Relaxed structures: R-3m Al4C3(0001) on Pnma GeS(100)

8 cells of Al4C3(0001) on 5 of GeS(100), with [10-10] along [011]; the film is strained by +4.7% and −1.3% in the plane and −0.3% along its normal. The learned potential PET-MAD placed the film on the substrate, for up to three pairs of terminations. DFT then relaxed up to 6 Å on each side of the interface, with the rest of the substrate held and the rest of the film rigid, and the same atoms of each slab alone.

The strained slab of R-3m Al4C3(0001) alone (96 Al and 72 C atoms), relaxed in r2SCAN+rVV10:
168
Lattice="3.6021 4.4093 0 -10.8062 8.8186 0 0 0 35.84" pbc="T T F"
Al -1.302 2.545 6.511
Al 1.85 3.647 6.511
Al -4.003 4.749 6.511
Al -0.852 5.852 6.511
Al -6.705 6.954 6.511
Al -3.553 8.056 6.511
Al -9.406 9.159 6.511
Al -6.254 10.261 6.511
C 0.622 2.145 6.714
C -2.079 4.35 6.714
C 1.072 5.452 6.714
C -4.781 6.554 6.714
C -1.629 7.657 6.714
C -7.482 8.759 6.714
C -4.33 9.861 6.714
C -7.032 12.066 6.714
Al 0.642 2.168 8.652
Al -2.06 4.373 8.652
Al 1.092 5.476 8.652
Al -4.761 6.578 8.652
Al -1.609 7.68 8.652
Al -7.463 8.783 8.652
Al -4.311 9.885 8.652
Al -7.012 12.089 8.652
C -1.331 2.51 9.65
C 1.821 3.613 9.649
C -4.033 4.715 9.65
C -6.734 6.919 9.65
C -3.582 8.022 9.649
C -9.436 9.124 9.65
C -0.881 5.817 9.65
C -6.284 10.226 9.65
Al -0.603 0.646 10.637
Al -3.305 2.851 10.637
Al -0.153 3.953 10.637
Al -6.006 5.055 10.637
Al -2.855 6.158 10.637
Al -8.708 7.26 10.637
Al -5.556 8.362 10.637
Al -8.258 10.567 10.637
C -0.59 0.663 12.548
C -3.291 2.868 12.548
C -0.139 3.971 12.548
C -5.993 5.073 12.548
C -2.841 6.175 12.548
C -8.694 7.277 12.548
C -5.543 8.38 12.548
C -8.244 10.585 12.548
Al -1.369 2.465 12.879
Al 1.783 3.567 12.879
Al -4.07 4.67 12.879
Al -0.918 5.772 12.879
Al -6.772 6.874 12.879
Al -3.62 7.977 12.879
Al -9.473 9.079 12.879
Al -6.322 10.181 12.879
Al -0.579 0.675 14.689
Al -3.281 2.88 14.689
Al -0.129 3.982 14.689
Al -5.982 5.084 14.689
Al -2.831 6.187 14.689
Al -8.684 7.289 14.689
Al -5.532 8.391 14.689
Al -8.234 10.596 14.689
C -1.358 2.477 15.018
C 1.794 3.579 15.018
C -4.059 4.682 15.018
C -0.907 5.784 15.018
C -6.761 6.886 15.018
C -3.609 7.989 15.018
C -9.462 9.091 15.018
C -6.311 10.193 15.018
Al -1.335 2.509 16.933
Al 1.817 3.611 16.933
Al -4.036 4.713 16.933
Al -0.884 5.816 16.933
Al -6.738 6.918 16.933
Al -3.586 8.02 16.933
Al -9.439 9.123 16.933
Al -6.287 10.225 16.933
C -0.599 0.651 17.92
C -3.301 2.856 17.92
C -0.149 3.958 17.92
C -6.002 5.06 17.92
C -2.851 6.163 17.92
C -8.704 7.265 17.92
C -5.552 8.367 17.92
C -8.254 10.572 17.92
Al 0.587 2.1 18.908
Al -2.115 4.305 18.908
Al 1.037 5.407 18.908
Al -4.816 6.509 18.908
Al -1.664 7.612 18.908
Al -7.518 8.714 18.908
Al -4.366 9.816 18.908
Al -7.067 12.021 18.908
C 0.611 2.133 20.821
C -2.091 4.338 20.821
C 1.061 5.44 20.821
C -4.792 6.543 20.821
C -1.64 7.645 20.821
C -7.494 8.747 20.821
C -4.342 9.85 20.821
C -7.043 12.054 20.821
Al -0.618 0.628 21.152
Al -3.32 2.833 21.152
Al -0.168 3.935 21.152
Al -6.021 5.037 21.152
Al -2.869 6.139 21.152
Al -8.723 7.242 21.152
Al -5.571 8.344 21.152
Al -8.273 10.549 21.152
Al 0.621 2.145 22.962
Al -2.08 4.349 22.962
Al 1.072 5.452 22.962
Al -4.782 6.554 22.962
Al -1.63 7.657 22.962
Al -7.483 8.759 22.962
Al -4.331 9.861 22.962
Al -7.033 12.066 22.962
C -0.607 0.64 23.291
C -3.309 2.844 23.291
C -0.157 3.947 23.291
C -6.01 5.049 23.291
C -2.859 6.151 23.291
C -8.712 7.254 23.291
C -5.56 8.356 23.291
C -8.262 10.561 23.291
Al -0.594 0.654 25.203
Al -3.295 2.859 25.203
Al -0.143 3.961 25.203
Al -5.997 5.063 25.203
Al -2.845 6.166 25.203
Al -8.698 7.268 25.203
Al -5.546 8.37 25.203
Al -8.248 10.575 25.203
C 0.585 2.099 26.179
C -2.117 4.303 26.179
C 1.035 5.406 26.179
C -4.818 6.508 26.179
C -1.666 7.61 26.179
C -7.52 8.713 26.179
C -4.368 9.815 26.179
C -7.069 12.02 26.179
Al -1.386 2.436 27.18
Al 1.766 3.538 27.18
Al -4.088 4.64 27.18
Al -0.936 5.743 27.18
Al -6.789 6.845 27.18
Al -3.638 7.947 27.18
Al -9.491 9.05 27.18
Al -6.339 10.152 27.18
C -1.378 2.454 29.122
C 1.774 3.556 29.122
C -4.079 4.658 29.122
C -0.928 5.761 29.122
C -6.781 6.863 29.122
C -3.629 7.965 29.122
C -9.482 9.068 29.122
C -6.331 10.17 29.122
Al 0.545 2.052 29.334
Al -2.156 4.256 29.334
Al 0.996 5.359 29.334
Al -4.858 6.461 29.334
Al -1.706 7.563 29.334
Al -7.559 8.666 29.334
Al -4.407 9.768 29.334
Al -7.109 11.973 29.334
